Relaxed surfaces of BiSc6Te5 (C2/m)

Miller indices refer to the conventional cell with roughly a = 7.2 Å, b = 12.5 Å, c = 7.3 Å, beta = 109.5°. A slab's termination, or an adsorbate's site, needn't be the most stable one. Unless it was free, the lattice is the bulk crystal's, which may come from another functional.

A (131) slab with H added as an adsorbate (Bi3HSc18Te15), relaxed in RPBE with the first 24 atoms held:
37
Lattice="9.4564 0 0 -3.7956 11.3413 0 0 0 20.9" pbc="T T F"
Bi -0.001 9.462 5.809
Te 9.436 0.014 6.013
Te 5.683 1.919 6.017
Te 1.898 3.801 6.004
Te -1.9 5.674 6.024
Te 3.807 7.569 6.086
Sc 2.849 0.918 6.406
Sc -0.934 2.852 6.4
Sc 0.94 6.674 6.433
Sc -2.782 8.54 6.432
Sc 2.777 10.396 6.433
Sc 4.725 4.73 6.479
Sc 0.005 9.473 9.11
Te 2.825 0.952 9.166
Sc 5.626 1.893 9.193
Bi -0.942 2.85 9.2
Sc 1.947 3.806 9.207
Te 4.748 4.747 9.234
Sc -1.907 5.717 9.198
Te 0.94 6.629 9.2
Te -2.84 8.52 9.2
Te 2.837 10.412 9.2
Sc -3.772 11.323 9.202
Sc 3.772 7.568 9.29
Sc 2.81 0.956 11.924
Sc 4.747 4.798 11.998
Sc 0.991 6.637 11.972
Sc 6.554 8.498 11.966
Sc 2.846 10.367 11.974
Sc -0.953 2.85 12.214
Te 5.625 1.881 12.333
Te 1.934 3.793 12.326
Te -1.865 5.724 12.344
Te -0.029 9.471 12.293
Te -3.783 11.329 12.335
Bi 3.771 7.578 12.577
H -0.943 2.839 14.046

A (131) slab with H added as an adsorbate (Bi3HSc18Te15), relaxed in RPBE with the first 24 atoms held:
37
Lattice="9.4564 0 0 -3.7956 11.3413 0 0 0 20.9" pbc="T T F"
Bi -0.001 9.462 5.809
Te 9.436 0.014 6.013
Te 5.683 1.919 6.017
Te 1.898 3.801 6.004
Te -1.9 5.674 6.024
Te 3.807 7.569 6.086
Sc 2.849 0.918 6.406
Sc -0.934 2.852 6.4
Sc 0.94 6.674 6.433
Sc -2.782 8.54 6.432
Sc 2.777 10.396 6.433
Sc 4.725 4.73 6.479
Sc 0.005 9.473 9.11
Te 2.825 0.952 9.166
Sc 5.626 1.893 9.193
Bi -0.942 2.85 9.2
Sc 1.947 3.806 9.207
Te 4.748 4.747 9.234
Sc -1.907 5.717 9.198
Te 0.94 6.629 9.2
Te -2.84 8.52 9.2
Te 2.837 10.412 9.2
Sc -3.772 11.323 9.202
Sc 3.772 7.568 9.29
H 6.025 2.72 10.985
Sc 3.006 0.916 11.992
Sc 7.733 2.449 11.963
Sc 4.834 3.98 11.993
Sc 0.984 6.504 11.972
Sc 6.418 8.396 11.972
Sc 2.704 10.376 12.037
Te -0.12 9.313 12.248
Te 1.872 3.659 12.263
Te 7.517 5.499 12.304
Te 5.647 11.315 12.281
Bi 3.726 7.425 12.478
Te 5.457 1.477 13.594

A (131) slab with H added as an adsorbate (Bi3HSc18Te15), relaxed in RPBE with the first 24 atoms held:
37
Lattice="9.4564 0 0 -3.7956 11.3413 0 0 0 20.9" pbc="T T F"
Bi -0.001 9.462 5.809
Te 9.436 0.014 6.013
Te 5.683 1.919 6.017
Te 1.898 3.801 6.004
Te -1.9 5.674 6.024
Te 3.807 7.569 6.086
Sc 2.849 0.918 6.406
Sc -0.934 2.852 6.4
Sc 0.94 6.674 6.433
Sc -2.782 8.54 6.432
Sc 2.777 10.396 6.433
Sc 4.725 4.73 6.479
Sc 0.005 9.473 9.11
Te 2.825 0.952 9.166
Sc 5.626 1.893 9.193
Bi -0.942 2.85 9.2
Sc 1.947 3.806 9.207
Te 4.748 4.747 9.234
Sc -1.907 5.717 9.198
Te 0.94 6.629 9.2
Te -2.84 8.52 9.2
Te 2.837 10.412 9.2
Sc -3.772 11.323 9.202
Sc 3.772 7.568 9.29
H 2.703 3.397 10.982
Sc 2.443 1.701 11.929
Sc 3.911 4.603 11.991
Sc 0.899 6.544 12.039
Sc 6.536 8.532 11.966
Sc 2.675 10.387 11.967
Sc -0.93 3.002 12.07
Te -0.096 9.452 12.227
Te 9.365 0.078 12.315
Te 5.508 1.975 12.296
Te 7.437 5.727 12.263
Bi 3.71 7.602 12.503
Te 1.47 3.967 13.589

A (131) slab with OH added as an adsorbate (Bi3HOSc18Te15), relaxed in RPBE with the first 24 atoms held:
38
Lattice="9.4564 0 0 -3.7956 11.3413 0 0 0 20.9" pbc="T T F"
Bi -0.001 9.462 5.809
Te 9.436 0.014 6.013
Te 5.683 1.919 6.017
Te 1.898 3.801 6.004
Te -1.9 5.674 6.024
Te 3.807 7.569 6.086
Sc 2.849 0.918 6.406
Sc -0.934 2.852 6.4
Sc 0.94 6.674 6.433
Sc -2.782 8.54 6.432
Sc 2.777 10.396 6.433
Sc 4.725 4.73 6.479
Sc 0.005 9.473 9.11
Te 2.825 0.952 9.166
Sc 5.626 1.893 9.193
Bi -0.942 2.85 9.2
Sc 1.947 3.806 9.207
Te 4.748 4.747 9.234
Sc -1.907 5.717 9.198
Te 0.94 6.629 9.2
Te -2.84 8.52 9.2
Te 2.837 10.412 9.2
Sc -3.772 11.323 9.202
Sc 3.772 7.568 9.29
Sc -0.909 2.873 11.999
Sc 4.731 4.796 11.995
Sc 0.997 6.655 11.965
Sc 6.55 8.49 11.967
Sc 2.794 10.34 11.966
Te -0.049 9.449 12.228
Te 9.425 0.014 12.296
Te 5.71 1.91 12.303
Te 1.902 3.81 12.309
Te -1.857 5.687 12.385
Sc 2.841 0.958 12.638
Bi 3.772 7.578 12.598
O 2.84 0.937 14.485
H 2.758 0.924 15.444

A (10-1) slab with H added as an adsorbate (Bi3HSc18Te15), relaxed in RPBE with the first 24 atoms held:
37
Lattice="8.4494 0 0 0 12.6899 0 0 0 20.9072" pbc="T T F"
Bi 2.105 6.345 5.823
Te 2.093 2.091 6.016
Te 6.327 2.136 6.005
Te 2.093 10.599 6.016
Te 6.327 10.554 6.005
Te 6.316 6.345 6.102
Sc 4.235 0 6.401
Sc 4.165 4.247 6.435
Sc 0.029 4.262 6.435
Sc 0.029 8.428 6.435
Sc 4.165 8.443 6.435
Sc 8.412 0 6.455
Sc 2.102 6.345 9.121
Bi 4.214 0 9.204
Te 8.439 0 9.204
Sc 2.06 2.127 9.196
Sc 6.368 2.127 9.211
Te 4.214 4.218 9.204
Te 8.439 4.251 9.204
Te 8.439 8.439 9.204
Te 4.214 8.472 9.204
Sc 2.06 10.563 9.196
Sc 6.368 10.563 9.211
Sc 6.327 6.345 9.286
Sc 0.002 0 11.959
Sc 4.257 4.23 11.978
Sc 8.4 4.295 11.973
Sc 8.4 8.394 11.973
Sc 4.257 8.46 11.978
Sc 4.198 0 12.219
Te 6.366 2.125 12.336
Te 2.066 2.163 12.341
Te 2.126 6.345 12.3
Te 2.066 10.527 12.341
Te 6.366 10.565 12.336
Bi 6.301 6.345 12.57
H 4.21 0 14.051

A (10-1) slab with H added as an adsorbate (Bi3HSc18Te15), relaxed in RPBE with the first 24 atoms held:
37
Lattice="8.4494 0 0 0 12.6899 0 0 0 20.9072" pbc="T T F"
Bi 2.105 6.345 5.823
Te 2.093 2.091 6.016
Te 6.327 2.136 6.005
Te 2.093 10.599 6.016
Te 6.327 10.554 6.005
Te 6.316 6.345 6.102
Sc 4.235 0 6.401
Sc 4.165 4.247 6.435
Sc 0.029 4.262 6.435
Sc 0.029 8.428 6.435
Sc 4.165 8.443 6.435
Sc 8.412 0 6.455
Sc 2.102 6.345 9.121
Bi 4.214 0 9.204
Te 8.439 0 9.204
Sc 2.06 2.127 9.196
Sc 6.368 2.127 9.211
Te 4.214 4.218 9.204
Te 8.439 4.251 9.204
Te 8.439 8.439 9.204
Te 4.214 8.472 9.204
Sc 2.06 10.563 9.196
Sc 6.368 10.563 9.211
Sc 6.327 6.345 9.286
H 6.315 5.275 10.985
Sc 0.057 0.167 11.955
Sc 4.138 0.156 12.009
Sc 4.654 4.823 11.959
Sc 7.985 4.847 11.957
Sc 4.259 8.599 12.022
Sc 8.384 8.587 12.021
Te 2.104 6.445 12.235
Te 2.102 2.296 12.264
Te 6.332 2.278 12.32
Te 6.329 10.794 12.337
Te 2.092 10.68 12.375
Bi 6.313 6.869 13.426

A (10-1) slab with H added as an adsorbate (Bi3HSc18Te15), relaxed in RPBE with the first 24 atoms held:
37
Lattice="8.4494 0 0 0 12.6899 0 0 0 20.9072" pbc="T T F"
Bi 2.105 6.345 5.823
Te 2.093 2.091 6.016
Te 6.327 2.136 6.005
Te 2.093 10.599 6.016
Te 6.327 10.554 6.005
Te 6.316 6.345 6.102
Sc 4.235 0 6.401
Sc 4.165 4.247 6.435
Sc 0.029 4.262 6.435
Sc 0.029 8.428 6.435
Sc 4.165 8.443 6.435
Sc 8.412 0 6.455
Sc 2.102 6.345 9.121
Bi 4.214 0 9.204
Te 8.439 0 9.204
Sc 2.06 2.127 9.196
Sc 6.368 2.127 9.211
Te 4.214 4.218 9.204
Te 8.439 4.251 9.204
Te 8.439 8.439 9.204
Te 4.214 8.472 9.204
Sc 2.06 10.563 9.196
Sc 6.368 10.563 9.211
Sc 6.327 6.345 9.286
H 7.178 2.125 10.987
Sc 7.706 0.492 11.938
Sc 7.698 3.752 11.969
Sc 4.167 4.171 12.037
Sc 4.119 8.434 11.977
Sc 8.41 8.398 11.979
Sc 4.1 0.053 12.072
Te 2.05 6.312 12.222
Te 1.811 2.113 12.296
Te 2.027 10.566 12.3
Te 6.262 10.583 12.324
Bi 6.245 6.345 12.508
Te 5.758 2.075 13.554

A (10-1) slab with OH added as an adsorbate (Bi3HOSc18Te15), relaxed in RPBE with the first 24 atoms held:
38
Lattice="8.4494 0 0 0 12.6899 0 0 0 20.9072" pbc="T T F"
Bi 2.105 6.345 5.823
Te 2.093 2.091 6.016
Te 6.327 2.136 6.005
Te 2.093 10.599 6.016
Te 6.327 10.554 6.005
Te 6.316 6.345 6.102
Sc 4.235 0 6.401
Sc 4.165 4.247 6.435
Sc 0.029 4.262 6.435
Sc 0.029 8.428 6.435
Sc 4.165 8.443 6.435
Sc 8.412 0 6.455
Sc 2.102 6.345 9.121
Bi 4.214 0 9.204
Te 8.439 0 9.204
Sc 2.06 2.127 9.196
Sc 6.368 2.127 9.211
Te 4.214 4.218 9.204
Te 8.439 4.251 9.204
Te 8.439 8.439 9.204
Te 4.214 8.472 9.204
Sc 2.06 10.563 9.196
Sc 6.368 10.563 9.211
Sc 6.327 6.345 9.286
Sc 4.197 0 12.004
Sc 8.401 4.235 11.973
Sc 4.261 4.314 11.97
Sc 4.261 8.378 11.97
Sc 8.4 8.458 11.975
Te 6.298 2.125 12.317
Te 2.134 2.166 12.316
Te 2.085 6.346 12.304
Te 2.134 10.525 12.314
Te 6.298 10.566 12.31
Sc 0.011 0.002 12.586
Bi 6.357 6.345 12.589
O 8.447 0.006 14.444
H 8.185 0.26 15.335
